Relaxed surfaces of PbGe6O14 (C2/m)

Miller indices refer to the conventional cell with roughly a = 4.8 Å, b = 19.2 Å, c = 4.4 Å, beta = 90.2°. A slab's termination, or an adsorbate's site, needn't be the most stable one. Unless it was free, the lattice is the bulk crystal's, which may come from another functional.

A (041) slab (24 Ge, 56 O and 4 Pb atoms), relaxed in r2SCAN+rVV10 with the first 28 atoms held:
84
Lattice="4.837 0 0 2.3971 13.0262 0 0 0 27.2164" pbc="T T F"
Ge 2.435 8.698 11.276
O 6.63 10.448 11.495
O 0.865 1.046 11.648
O 4.033 4.484 11.778
O 5.715 7.928 11.891
O 3.991 11.594 12.603
O 3.276 2.012 12.715
O 1.607 5.45 12.845
O 3.076 9.074 12.999
Ge 2.435 10.824 13.217
Ge 4.869 1.166 13.319
O 6.433 12.517 13.351
O 0.857 2.893 13.52
Ge 4.864 4.586 13.469
O 4.002 6.279 13.696
Pb 4.858 8.28 13.868
O 5.715 10.281 14.04
O 1.626 0.64 14.217
Ge 4.853 11.974 14.268
Ge 2.451 2.368 14.417
O 3.284 4.043 14.385
Ge 2.445 5.736 14.519
O 1.804 7.486 14.738
O 3.273 11.11 14.892
O 4.044 1.522 15.022
O 5.726 4.966 15.134
O 4.002 8.632 15.846
O 5.684 12.076 15.958
O 2.984 3.85 6.898
O 7.155 12.654 7.15
Pb 2.064 1.855 7.15
O 1.982 6.637 7.4
O 2.744 9.683 7.464
O 4.229 0.711 8.013
Ge 2.261 4.965 7.971
Ge 2.664 8.053 8.19
Ge 2.18 11.185 8.203
O 0.773 4.074 8.382
O 4.248 7.465 8.571
O 5.354 11.028 8.63
O 1.597 1.525 9.37
O 3.268 5.01 9.502
O 1.612 8.416 9.613
O 2.974 11.985 9.631
Ge 4.87 0.778 9.872
O 3.997 2.469 10.018
Ge 4.876 4.13 10.03
O 5.726 5.875 10.27
Ge 4.857 7.533 10.253
O 3.968 9.269 10.437
Pb 4.82 11.282 10.634
O 3.338 0.231 10.738
Ge 2.436 1.911 11.015
O 1.617 3.609 10.98
Ge 2.45 5.315 11.206
O 3.272 7.013 11.168
O 1.668 2.501 16.078
O 3.132 6.126 16.194
Ge 2.45 7.831 16.411
Ge 2.395 11.241 16.483
O 6.434 9.537 16.564
Ge 4.983 1.71 16.771
O 3.311 12.897 16.782
O 3.984 3.291 17.073
Pb 4.89 5.228 17.09
O 5.77 7.264 17.265
Ge 4.887 8.882 17.487
O 3.932 10.563 17.599
Ge 4.901 12.611 17.721
O 3.422 1.095 17.794
O 1.903 4.642 17.964
Ge 2.49 2.802 18.099
O 3.251 8.072 18.096
O 6.502 11.507 18.246
O 0.988 1.938 18.381
O 4.359 5.72 19.043
O 5.504 8.989 19.177
Ge 3.106 11.031 19.222
O 4.219 12.34 19.413
Ge 2.782 5.153 19.472
Ge 2.189 8.217 19.54
O 2.916 3.426 19.813
O 2.123 6.629 20.291
O 2.943 9.681 20.307

A (172) slab (42 Ge, 98 O and 7 Pb atoms), relaxed in r2SCAN+rVV10:
147
Lattice="10.6147 0 0 -4.7975 11.899 0 0 0 26.5836" pbc="T T F"
O 10.132 1.093 7.395
O -4.247 10.628 7.362
O 5.23 6.779 7.691
O 9.644 2.338 7.981
O 2.056 2.335 8.124
Pb 3.959 4.738 8.075
O 2.931 7.95 8.117
O -1.869 11.292 8.127
O 6.585 4.648 8.163
O -2.033 6.647 8.268
O 0.42 4.781 8.397
Ge 6.852 6.455 8.449
Ge 4.648 8.341 8.494
Ge 5.304 11.537 8.46
Ge 0.559 3.097 8.615
Ge -3.064 10.033 8.63
O 4.653 1.503 8.671
O 6.562 8.458 8.667
Ge 3.018 0.985 8.819
O 4.169 10.165 8.75
O 1.95 11.618 8.971
O 0.48 7.769 9.453
O -1.738 9.216 9.733
O 9.121 0.495 9.824
O 7.061 2.252 9.752
O 2.535 5.782 9.767
Pb -0.774 5.916 9.799
Ge 2.334 7.611 9.798
O -4.073 11.031 9.817
Ge 5.802 0.875 9.933
Ge 6.689 4.09 9.899
O 4.878 3.858 9.966
O 8.587 4.046 10.061
Ge 0.128 9.492 10.119
O 6.56 6.004 10.204
O 4.224 7.872 10.195
Ge 3.079 10.932 10.203
Ge 8.857 2.228 10.273
O 0.189 2.506 10.278
O 1.966 9.44 10.32
O -0.209 11.287 10.418
O 2.456 0.97 10.539
O 2.619 3.459 11.338
O 6.664 8.846 11.346
O 6.952 0.117 11.427
O 4.786 1.63 11.419
O -1.898 6.966 11.429
O 0.465 5.038 11.46
Ge 2.298 5.354 11.542
O 4.402 10.358 11.472
Ge -2.15 8.809 11.605
Ge 6.279 10.695 11.622
Ge 1.435 2.073 11.676
Ge 4.531 3.473 11.729
Pb 5.419 7.029 11.712
O 2.068 7.207 11.698
O 6.431 3.795 11.838
O -0.319 9.057 11.794
Ge 3.642 0.158 11.887
O -2.433 10.665 11.942
O 0.237 0.603 12.033
O 4.11 5.326 11.957
O 8.661 2.136 12.082
O 2.588 1.281 12.979
O 0.376 2.838 12.983
O -1.753 4.648 12.955
O 2.279 9.982 13.042
Ge 7.611 3.272 13.147
O 6.743 6.211 13.174
O 4.299 8.15 13.173
O 0.057 11.482 13.162
Ge 1.915 11.841 13.248
Ge 0.124 4.656 13.335
Ge -2.046 6.495 13.258
Pb 1.02 8.248 13.292
Ge 4.086 10.002 13.326
Ge 9.841 1.326 13.436
O 1.982 5.015 13.422
O -2.259 8.347 13.411
O 5.911 10.286 13.409
O -0.24 6.515 13.542
O 6.461 1.76 13.6
O 4.249 3.316 13.605
O 3.792 11.849 13.629
O 8.791 2.461 14.502
O 6.6 3.995 14.55
O 4.472 5.832 14.641
O -2.071 11.171 14.626
O 0.406 0.803 14.746
Ge 3.195 4.44 14.696
O 2.359 7.44 14.789
Ge 2.306 1.125 14.855
Ge 5.402 2.525 14.908
O -0.028 9.29 14.885
Pb -3.379 9.468 14.872
Ge 6.375 5.802 14.961
Ge 4.19 7.688 14.979
Ge -0.258 11.143 15.042
O -2.363 6.139 15.112
O 1.574 11.459 15.124
O 4.218 1.139 15.246
O 2.051 2.968 15.165
O -0.115 4.481 15.157
O 5.99 7.651 15.238
O 3.938 9.531 15.154
O 4.381 3.628 16.045
O 2.248 5.21 16.166
O 6.648 2.092 16.306
Ge 8.594 2.37 16.311
O 0.074 7.057 16.264
Ge -1.04 5.565 16.381
O -2.184 8.625 16.389
O 6.095 10.493 16.379
O 8.864 0.552 16.523
Ge 1.912 7.005 16.464
O 1.959 0.74 16.618
Ge 0.148 0.508 16.685
Ge 1.035 3.723 16.65
O -0.224 2.346 16.831
O 8.331 4.103 16.76
O 6.113 5.466 16.767
Ge -0.294 8.886 16.786
Pb 2.814 10.581 16.785
O -0.496 10.715 16.816
O 3.777 7.281 16.851
O 1.56 8.728 17.13
O 0.089 4.879 17.613
Ge 3.819 3.613 17.764
O -2.129 6.332 17.833
O 2.184 3.094 17.912
O 6.092 8.039 17.917
Ge 6.278 1.501 17.969
Ge 5.104 6.464 17.953
Ge 7.35 4.96 18.123
Ge -2.608 8.156 18.09
Ge 5.802 10.042 18.134
O 1.619 11.716 18.187
O 4.073 9.85 18.316
O -4.546 11.849 18.42
O 4.781 2.263 18.46
O 3.908 5.205 18.457
O -0.891 8.547 18.467
Pb -1.919 11.759 18.509
O 7.808 2.26 18.603
O -3.19 9.718 18.893
O 7.32 3.505 19.189
O 6.286 5.869 19.222

A (131) slab (24 Ge, 56 O and 4 Pb atoms), relaxed in r2SCAN+rVV10:
84
Lattice="6.5258 0 0 1.1597 10.787 0 0 0 25.4714" pbc="T T F"
O 3.231 6.714 7.193
O 4.923 2.466 7.333
O 5.572 8.241 7.254
O 2.285 2.125 7.578
O 6.794 6.017 7.675
O 0.312 0.386 7.818
Ge 4.949 6.615 7.791
Ge 3.536 3.252 8.203
O 4.839 4.778 8.228
O 4.042 0.144 8.306
Ge 2.011 0.549 8.349
Pb 1.794 7.798 8.28
O 3.325 9.464 8.441
Ge 5.501 1.289 8.56
Ge 6.692 4.443 8.638
O 2.159 4.458 8.769
Ge 5.159 9.167 8.791
O 6.668 2.731 9.252
O 6.954 9.103 9.319
O 4.875 7.348 9.453
O 4.079 2.452 9.715
O 1.931 0.889 10.158
O 2.318 6.891 10.178
O 6.816 5.176 10.283
O 5.889 0.717 10.43
Ge 2.138 5.079 10.597
O 4.997 9.736 10.705
O 3.934 4.801 10.862
Ge 0.612 2.051 10.985
Ge 6.84 9.801 11.148
O 2.006 3.307 11.244
Pb 5.344 6.408 11.327
O 2.21 9.438 11.287
Ge 3.894 2.946 11.43
Ge 3.616 10.639 11.616
O 6.819 7.954 11.661
O 5.774 3.022 11.789
Ge 2.088 7.652 11.885
O 3.707 1.227 12.148
O 1.9 5.831 12.312
O 3.898 7.659 12.272
O 1.131 1.036 12.489
O 6.653 10.221 12.983
O 3.886 3.598 13.199
O 5.884 5.426 13.16
O 4.077 10.03 13.323
Ge 5.696 3.605 13.586
O 2.009 8.235 13.682
O 0.965 3.303 13.81
Ge 4.168 0.618 13.855
Ge 3.89 8.31 14.041
Pb 2.44 4.849 14.145
O 5.573 1.819 14.184
O 5.777 7.95 14.227
Ge 0.944 1.456 14.323
Ge 7.172 9.206 14.487
O 3.85 6.456 14.61
O 2.786 1.521 14.766
Ge 5.645 6.178 14.874
O 1.895 10.54 15.041
O 0.968 6.081 15.189
O 5.465 4.366 15.294
O 5.853 10.368 15.313
O 3.705 8.805 15.757
O 2.909 3.909 16.018
O 0.83 2.154 16.152
O 1.116 8.526 16.219
Ge 2.624 2.09 16.68
O 5.625 6.799 16.703
Ge 1.092 6.814 16.833
Ge 2.283 9.968 16.911
O 4.459 1.793 17.03
Ge 5.773 10.708 17.122
O 2.582 0.326 17.165
Pb 5.99 3.459 17.191
O 2.945 6.479 17.243
Ge 4.247 8.005 17.268
O 6.312 0.084 17.653
Ge 2.834 4.641 17.681
O 0.989 5.24 17.796
O 5.498 9.132 17.893
O 2.861 8.791 18.139
O 2.212 3.015 18.218
O 4.553 4.543 18.278

A (172) slab (42 Ge, 98 O and 7 Pb atoms), relaxed in r2SCAN+rVV10:
147
Lattice="10.6147 0 0 -4.7975 11.899 0 0 0 24.9068" pbc="T T F"
O 2.828 10.452 6.841
O 8.373 4.414 6.902
O 8.684 0.779 7.147
O 0.107 3.022 7.164
O 0.447 11.554 7.229
O 4.016 8.022 7.332
Pb 1.082 8.141 7.317
O -0.437 6.086 7.37
O 5.932 10.255 7.447
O -2.117 8.118 7.529
Ge 4.279 9.747 7.536
Ge 6.957 0.093 7.557
O 3.115 2.118 7.605
O 6.604 6.117 7.577
Ge -2.251 6.33 7.633
O 6.422 1.937 7.83
O 2.032 4.983 7.832
Ge 7.458 3.392 7.89
Ge 0.352 4.596 7.946
Ge 9.884 1.721 7.966
O 4.023 3.137 8.122
O -2.025 11.297 8.566
Pb -3.304 9.35 8.843
O 0.517 0.852 8.857
O -0.037 9.356 8.922
Ge -0.187 11.186 8.913
O 8.733 2.671 9.016
O 4.373 5.767 8.98
Ge 2.458 1.198 9.107
O 6.355 4.03 9.103
O 2.21 7.373 9.145
Ge 4.015 7.617 9.133
Ge 3.1 4.454 9.2
Ge 6.227 5.919 9.347
O 3.874 9.537 9.311
O 1.732 11.496 9.271
Ge 5.328 2.509 9.518
O -2.4 5.999 9.451
O 5.852 7.733 9.476
O 4.303 1.044 9.592
O 1.952 2.976 9.644
O -0.153 4.508 9.678
O 8.933 0.483 10.4
O 0.02 7.014 10.529
O 6.146 10.494 10.527
O 4.302 3.616 10.578
O 2.155 5.196 10.643
O -2.123 8.582 10.601
Ge 0.146 0.43 10.738
O 6.655 1.949 10.686
Ge -0.304 8.915 10.708
O 1.963 0.697 10.84
Ge -1.183 5.619 10.79
Pb 2.798 10.609 10.836
Ge 8.522 2.304 10.859
Ge 1.899 7.032 10.933
O -0.472 10.752 10.859
O 3.777 7.347 11.043
O -0.211 2.283 11.093
Ge 1.038 3.693 11.075
O 1.51 8.894 11.126
O 8.261 4.106 11.213
O 6.051 5.691 11.22
O -0.013 4.811 12.116
O -2.219 6.378 12.137
O 4.491 1.624 12.235
O 6.265 8.185 12.164
O 2.263 3.102 12.335
Ge 5.021 6.785 12.317
O 4.125 9.813 12.296
Ge 5.971 10.029 12.33
Ge 4.112 3.475 12.443
O 1.684 11.686 12.37
Ge -2.466 8.193 12.464
Pb -1.576 11.784 12.453
O 5.779 11.881 12.537
Ge 6.289 1.639 12.576
O 8.136 1.855 12.611
Ge 7.24 4.883 12.59
O -0.618 8.566 12.572
O 5.995 3.483 12.742
O -2.846 10.044 12.671
O 3.864 5.29 12.769
O 1.659 6.857 12.791
O 6.21 5.978 13.687
O 4 7.562 13.694
O 0.136 2.774 13.781
Ge 0.608 7.975 13.832
O 1.856 9.385 13.813
O 8.483 4.321 13.864
O 2.118 0.916 14.048
Ge -0.254 4.637 13.974
Ge 3.738 9.364 14.048
Pb 9.462 1.059 14.071
Ge 2.829 6.049 14.117
O -0.317 10.971 14.066
Ge 1.949 2.753 14.199
O 5.605 9.72 14.221
Ge 1.5 11.238 14.168
O 3.769 3.086 14.306
O -0.509 6.472 14.264
O -2.657 8.052 14.329
O 6.114 1.175 14.38
O 1.626 4.654 14.378
O 3.328 11.185 14.506
O 1.798 7.16 15.229
O -0.306 8.692 15.263
O -2.657 10.624 15.315
O 6.408 3.935 15.43
Ge -3.682 9.159 15.388
O 4.046 5.669 15.456
O 10.528 0.172 15.635
O 8.386 2.131 15.596
Ge 6.033 5.75 15.56
Ge -1.454 7.214 15.707
Ge 8.245 4.051 15.774
O -0.565 4.295 15.761
O 5.906 7.638 15.803
Ge -0.812 10.47 15.8
O 7.888 5.902 15.927
O 3.527 8.997 15.891
Ge 1.832 0.482 15.994
O 1.682 2.312 15.985
O 1.128 10.816 16.05
Pb 4.95 2.318 16.063
O 3.671 0.371 16.341
O -2.378 8.531 16.784
Ge 2.376 9.947 16.941
Ge 1.293 7.072 16.961
Ge 4.802 8.276 17.017
O -0.386 6.685 17.074
O 5.838 9.731 17.077
Ge 3.897 5.338 17.274
O 5.656 5.551 17.33
O -1.469 9.55 17.302
Ge 5.303 11.575 17.349
Ge 7.981 1.921 17.371
O 3.762 3.551 17.378
O 6.328 1.413 17.46
O 2.082 5.582 17.537
Pb 0.563 3.527 17.59
O 8.244 3.646 17.574
O 1.198 0.114 17.678
O 1.538 8.646 17.743
O 3.577 10.889 17.76
O 3.887 7.254 18.004
O 9.432 1.216 18.066

A (172) slab (66 Ge, 154 O and 11 Pb atoms), relaxed in r2SCAN+rVV10 with the first 83 atoms held:
231
Lattice="10.6147 0 0 -4.7975 11.899 0 0 0 31.3783" pbc="T T F"
O 8.147 1.905 12.52
Ge 7.231 4.881 12.528
Ge 5.933 10.031 12.492
Ge -2.48 8.183 12.6
O 5.77 11.896 12.608
O 5.995 3.484 12.674
O 3.857 5.302 12.737
O -0.61 8.532 12.711
O 1.656 6.856 12.843
O -2.862 10.049 12.778
O 0.104 2.798 13.746
O 6.201 5.99 13.682
O 8.467 4.314 13.813
O 3.999 7.544 13.788
O 2.086 0.95 13.916
Ge -0.278 4.664 13.925
O 1.861 9.362 13.851
Ge 1.924 2.816 14.033
Ge 0.626 7.965 13.996
O -0.29 10.942 14.005
Pb 9.433 1.063 14.071
O 3.743 3.083 14.138
Ge 2.828 6.06 14.146
Ge 1.53 11.209 14.11
O 6.164 1.176 14.226
Ge 3.731 9.361 14.218
O 1.592 4.662 14.292
O 5.601 9.711 14.329
O -0.546 6.481 14.355
O 3.349 11.227 14.396
O -2.748 8.035 14.461
O 1.798 7.169 15.299
O 6.315 3.976 15.364
O 4.063 5.492 15.431
O -0.404 8.723 15.406
O 8.298 2.128 15.534
Ge 5.933 5.842 15.543
O -2.542 10.541 15.469
O 0.104 0.221 15.623
Ge 6.837 9.143 15.614
Ge 1.924 0.489 15.728
Pb 5.029 2.241 15.689
Ge 8.135 3.994 15.651
O 1.761 2.354 15.844
O -0.66 4.261 15.756
Ge -1.576 7.238 15.764
Ge -0.672 10.539 15.836
O 7.803 5.841 15.91
O 1.198 10.889 15.947
O 3.743 0.507 16.014
O 5.665 7.659 15.973
O 3.463 9.213 16.079
O -2.606 8.347 16.917
O 1.912 5.154 16.982
O -0.34 6.671 17.049
O 5.807 9.901 17.023
O 3.669 11.719 17.087
O 6.315 1.4 17.24
O 3.894 3.307 17.152
Ge 1.53 7.02 17.161
Ge 2.434 10.322 17.232
Ge 8.135 1.667 17.346
Pb 0.626 3.42 17.307
Ge 3.731 5.172 17.269
O 5.551 5.44 17.374
Ge 4.635 8.416 17.382
O 7.972 3.533 17.462
O 3.4 7.019 17.527
Ge 5.539 11.718 17.454
O 1.592 0.168 17.565
O -0.66 1.685 17.632
O 1.262 8.837 17.591
O -0.94 10.391 17.697
O 3.605 9.525 18.535
O -2.492 6.333 18.6
O 1.404 11.079 18.641
O 4.063 0.998 18.705
O 5.871 7.849 18.667
O -0.509 4.485 18.77
Ge -2.874 8.199 18.778
O 1.912 2.578 18.858
Ge -0.672 6.351 18.886
Ge -1.97 11.5 18.85
O 8.386 4.429 6.883
O 2.858 10.433 6.852
O 8.697 0.766 7.143
O 0.115 3.018 7.143
O 0.47 11.515 7.242
O -0.444 6.107 7.356
O 4.028 8.012 7.352
Pb 1.086 8.163 7.357
Ge 4.312 9.733 7.544
O 5.962 10.245 7.492
Ge 6.979 0.063 7.577
O 3.108 2.092 7.571
O 6.613 6.144 7.565
Ge -2.249 6.375 7.635
O -2.114 8.158 7.574
O 6.434 1.93 7.8
O 2.019 5.007 7.8
Ge 9.913 1.702 7.948
Ge 7.476 3.391 7.851
Ge 0.338 4.604 7.909
O 4.011 3.129 8.067
O -2.012 11.275 8.588
O 0.535 0.834 8.851
Pb -3.296 9.355 8.935
Ge -0.167 11.158 8.927
O 8.755 2.67 8.977
O 6.358 4.039 9.049
O 4.371 5.772 8.969
O -0.038 9.334 8.981
Ge 2.457 1.185 9.091
Ge 3.091 4.463 9.156
O 2.213 7.391 9.184
Ge 4.015 7.615 9.155
Ge 6.229 5.923 9.335
O 3.906 9.529 9.325
O 1.761 11.465 9.289
Ge 5.328 2.504 9.426
O -2.403 6.039 9.451
O 5.853 7.728 9.502
O 4.312 1.035 9.557
O 1.945 2.985 9.588
O -0.164 4.535 9.648
O 8.961 0.474 10.391
O 4.307 3.621 10.501
O 6.67 1.961 10.592
O 2.148 5.208 10.613
O 0.02 7.026 10.567
O 6.144 10.481 10.63
O -2.117 8.594 10.71
Ge 0.157 0.409 10.774
O 1.97 0.697 10.84
Ge 8.554 2.319 10.801
Ge -1.195 5.652 10.786
Ge -0.302 8.902 10.793
Pb 2.861 10.566 10.861
O -0.459 10.743 10.878
Ge 1.016 3.721 10.999
Ge 1.906 7.041 10.984
O -0.195 2.291 11.06
O 3.782 7.358 11.073
O 8.264 4.128 11.159
O 6.048 5.701 11.212
O 1.512 8.892 11.177
O -0.03 4.829 12.086
O 4.498 1.622 12.155
O 2.249 3.12 12.227
O -2.225 6.377 12.17
O 6.264 8.189 12.239
Ge 4.123 3.499 12.339
O 1.701 11.672 12.298
Ge 6.306 1.628 12.422
Ge 5.018 6.8 12.352
O 4.12 9.763 12.389
Pb -1.546 11.747 12.42
Ge 5.936 0.984 19.039
Ge 3.753 2.854 18.957
Pb 6.808 4.634 18.958
O 1.141 6.619 18.99
Ge 0.243 9.582 19.026
O 3.56 4.71 19.08
O -1.003 8.193 19.14
O 7.809 1.362 19.151
O 5.56 2.861 19.223
O -3.129 10.004 19.208
O 5.291 11.552 19.293
O 1.794 0.355 20.22
O 3.749 7.489 20.201
O -0.787 10.68 20.167
O -0.361 2.191 20.318
O 1.479 9.024 20.305
Ge 9.042 0.761 20.379
Ge 3.355 9.34 20.394
O 8.089 3.785 20.539
O 5.72 5.638 20.501
Pb 2.4 5.815 20.517
Ge 1.505 2.164 20.577
Ge -0.713 4.074 20.604
Ge 5.563 7.48 20.585
Ge -4.159 10.729 20.593
O -0.883 5.901 20.748
O 7.378 7.787 20.669
O 3.389 2.522 20.786
O 5.241 9.355 20.811
O 3.113 11.174 20.765
O 5.751 0.862 20.877
O 1.097 4.009 20.987
O 5.425 11.847 21.731
O 8.113 1.497 21.791
O 5.746 3.447 21.821
O -0.592 8.653 21.877
O -2.951 10.343 21.927
Ge 4.731 1.979 21.952
Ge -0.968 10.458 22.043
O 3.5 4.916 22.089
O 1.355 6.852 22.053
Ge 6.968 0.019 22.222
Ge 1.246 8.766 22.223
O 3.048 8.991 22.194
O 3.7 0.443 22.329
Ge 7.601 3.298 22.288
O 1.304 1.812 22.401
Pb -2.058 7.026 22.443
O 5.299 7.047 22.397
O 0.89 10.609 22.409
O -1.092 3.648 22.527
Ge 5.428 5.224 22.451
O 7.273 5.106 22.79
O 6.048 1.354 23.312
Ge 0.146 2.781 23.431
Ge 2.583 1.091 23.527
Ge 4.923 11.777 23.469
O 3.625 2.552 23.578
O 3.242 11.374 23.579
Ge -3.105 10.007 23.743
O 6.95 2.39 23.807
Ge 3.08 4.42 23.802
Ge 0.949 6.649 23.835
O -3.239 8.224 23.805
O -1.352 10.237 23.813
O -0.701 6.137 23.886
Pb 4.175 8.219 24.022
O 1.233 8.37 24.026
O 5.705 10.274 24.023
O 4.791 4.866 24.136
O 9.943 1.464 24.236
O 1.362 3.716 24.235
O 1.672 0.054 24.496
O 2.403 5.949 24.527

A (172) slab (66 Ge, 154 O and 11 Pb atoms), relaxed in r2SCAN+rVV10 with the first 83 atoms held:
231
Lattice="10.6147 0 0 -4.7975 11.899 0 0 0 33.0552" pbc="T T F"
Ge -2.086 6.496 13.33
Ge 9.827 1.346 13.367
Ge 0.116 4.648 13.438
O -2.249 8.361 13.447
O 5.945 10.268 13.358
O 1.986 4.997 13.55
O 3.794 11.848 13.512
O 6.453 1.767 13.575
O -0.266 6.514 13.617
O 4.251 3.321 13.682
O 8.797 2.455 14.52
O 6.595 4.009 14.626
O -2.098 11.162 14.585
O 0.448 0.779 14.652
O 4.457 5.827 14.689
Ge 2.318 1.129 14.763
Ge 3.222 4.43 14.835
O 2.306 7.407 14.843
O -0.115 9.314 14.755
Ge 4.125 7.674 14.948
Pb -3.384 9.427 14.91
Ge -0.278 11.18 14.871
Ge 5.423 2.525 14.985
O 1.541 11.447 14.976
O 4.188 1.127 15.13
Ge 6.327 5.826 15.056
O 3.963 9.54 15.065
O 2.05 2.945 15.193
O -2.418 6.176 15.167
O 5.945 7.692 15.235
O -0.152 4.5 15.299
O 4.393 3.633 16.138
O 8.911 0.441 16.202
O 2.192 5.188 16.244
O 6.659 1.957 16.27
O 0.054 7.006 16.307
Ge 8.529 2.307 16.381
O 6.096 10.492 16.373
Ge 0.116 0.459 16.489
Ge -1.182 5.608 16.453
O -2.098 8.585 16.461
Pb 2.828 10.605 16.528
O 1.935 0.726 16.594
Ge 1.02 3.703 16.602
Ge -0.278 8.852 16.566
O -0.216 2.306 16.748
Ge 1.924 7.004 16.674
O -0.441 10.718 16.683
O 8.261 4.124 16.811
O 3.794 7.354 16.785
O 6.059 5.678 16.917
O 1.541 8.87 16.853
O 4.508 1.619 17.82
O -0.01 4.812 17.756
O 2.255 3.136 17.888
O -2.212 6.366 17.862
O 6.265 8.184 17.925
Ge 4.125 3.485 17.999
O 1.692 11.671 17.99
Ge 6.327 1.637 18.107
Ge 5.029 6.787 18.071
O 4.114 9.764 18.079
Pb -1.576 11.784 18.145
O 8.147 1.905 18.212
Ge 7.231 4.881 18.22
Ge 5.933 10.031 18.184
Ge -2.48 8.183 18.292
O 5.77 11.896 18.301
O 5.995 3.484 18.366
O 3.857 5.302 18.429
O -0.61 8.532 18.403
O 1.656 6.856 18.535
O -2.862 10.049 18.471
O 0.104 2.798 19.438
O 6.201 5.99 19.374
O 8.467 4.314 19.506
O 3.999 7.544 19.48
O 1.861 9.362 19.543
O 2.086 0.95 19.608
Ge -0.278 4.664 19.617
Ge 1.924 2.816 19.725
Ge 0.626 7.965 19.689
O -0.29 10.942 19.697
O -4.225 10.62 7.338
O 10.163 1.095 7.371
O 5.247 6.764 7.697
O 9.665 2.339 7.952
O 2.06 2.351 8.096
Pb 3.964 4.726 8.116
O 2.942 7.914 8.12
O -1.856 11.293 8.103
O 6.588 4.639 8.192
O -2.016 6.631 8.305
O 0.421 4.797 8.418
Ge 5.325 11.534 8.43
Ge 6.868 6.445 8.46
Ge 4.659 8.323 8.493
O 4.656 1.528 8.639
Ge 0.565 3.111 8.598
Ge -3.045 10.023 8.613
O 6.574 8.454 8.658
O 4.18 10.159 8.71
Ge 3.023 0.994 8.774
O 1.964 11.632 8.915
O 0.49 7.739 9.471
O 7.064 2.262 9.748
O -1.722 9.202 9.72
O 9.132 0.5 9.789
O 2.537 5.756 9.82
Ge 2.345 7.58 9.802
O -4.057 11.029 9.789
Ge 5.811 0.88 9.887
Ge 6.688 4.094 9.932
Pb -0.764 5.906 9.854
O 4.882 3.873 10.017
O 8.591 4.048 10.081
Ge 0.133 9.475 10.113
Ge 3.086 10.926 10.139
O 6.576 6.004 10.223
O 4.236 7.856 10.196
Ge 8.858 2.229 10.263
O 0.193 2.53 10.267
O 1.974 9.435 10.277
O -0.198 11.285 10.361
O 2.456 0.992 10.493
O 6.689 8.831 11.331
O 6.959 0.124 11.358
O 4.788 1.637 11.39
O 2.624 3.467 11.381
O 4.425 10.345 11.407
O 0.469 5.041 11.545
O -1.904 6.952 11.485
Ge 2.298 5.341 11.616
Ge -2.134 8.797 11.619
Ge -4.308 10.692 11.592
Ge 1.43 2.093 11.654
Pb 5.435 7.014 11.721
O 2.077 7.196 11.716
Ge 3.638 0.173 11.801
Ge 4.546 3.476 11.792
O -0.304 9.038 11.791
O 6.443 3.807 11.881
O -2.415 10.67 11.898
O 0.244 0.616 11.988
O 4.11 5.325 12.016
O 8.663 2.16 12.071
O 2.59 1.288 12.923
O 0.377 2.843 13.006
O -1.754 4.649 13.047
O 2.288 9.973 12.976
O 4.273 8.128 13.14
O 0.052 11.481 13.051
Ge 7.607 3.267 13.211
O 6.717 6.214 13.236
Ge 4.104 9.994 13.237
Ge 1.926 11.858 13.163
Pb 1.057 8.208 13.298
Pb 9.395 1.103 19.757
O 3.736 3.097 19.819
Ge 2.846 6.044 19.844
Ge 1.551 11.217 19.818
O 6.18 1.184 19.916
Ge 3.729 9.352 19.892
O 1.592 4.663 20.009
O -0.539 6.469 20.049
O 5.603 9.729 20.004
O -2.753 8.023 20.132
O 3.367 11.238 20.08
O 6.342 3.987 21.039
O 1.79 7.151 20.985
O -0.406 8.695 21.068
O 4.009 5.504 21.174
O -2.545 10.541 21.157
O 0.142 0.274 21.264
O 8.375 2.115 21.339
Pb 5.017 2.297 21.334
Ge 5.906 5.835 21.263
Ge 6.814 9.139 21.254
Ge 1.972 0.514 21.436
Ge 8.154 3.97 21.439
Ge -1.593 7.218 21.401
O -0.631 4.27 21.51
Ge -0.652 10.518 21.464
O 1.742 2.36 21.57
O 1.23 10.865 21.648
O 3.764 0.48 21.724
O 7.828 5.845 21.674
O 5.664 7.674 21.665
O 3.493 9.188 21.697
O -2.618 8.319 22.562
O 5.853 9.925 22.694
O 3.876 3.307 22.833
O -0.355 6.781 22.788
Ge 1.594 7.083 22.792
O 3.681 11.775 22.778
O 6.217 1.455 22.859
Ge 2.569 10.284 22.916
Ge 5.522 11.735 22.943
O 1.862 5.263 22.974
O 5.57 5.439 23.038
Ge 3.764 5.217 23.123
Pb 0.602 3.405 23.201
O 7.916 3.555 23.235
Ge 4.641 8.431 23.168
O 1.56 0.11 23.335
Ge 8.107 1.731 23.253
O 3.389 7.049 23.307
O 1.321 8.811 23.266
O -0.903 10.182 23.266
O 9.962 1.572 23.584
O 3.691 9.579 24.14
Ge -3.185 8.318 24.281
O 1.475 11.051 24.345
O 3.879 0.857 24.397
O 5.796 7.784 24.416
Ge -1.915 11.187 24.442
Ge -0.728 6.201 24.458
Ge 5.794 0.989 24.562
Ge 3.584 2.866 24.595
O -0.583 4.514 24.637
Ge 0.33 9.677 24.625
O 1.854 2.681 24.751
O 7.51 1.398 24.935
Pb 6.489 4.585 24.94
O 3.864 4.672 24.864
O -2.223 6.96 24.959
O -3.103 9.917 24.952
O 0.788 6.972 25.104
O 5.206 2.547 25.358
O 0.29 8.217 25.684
O -0.735 10.591 25.717
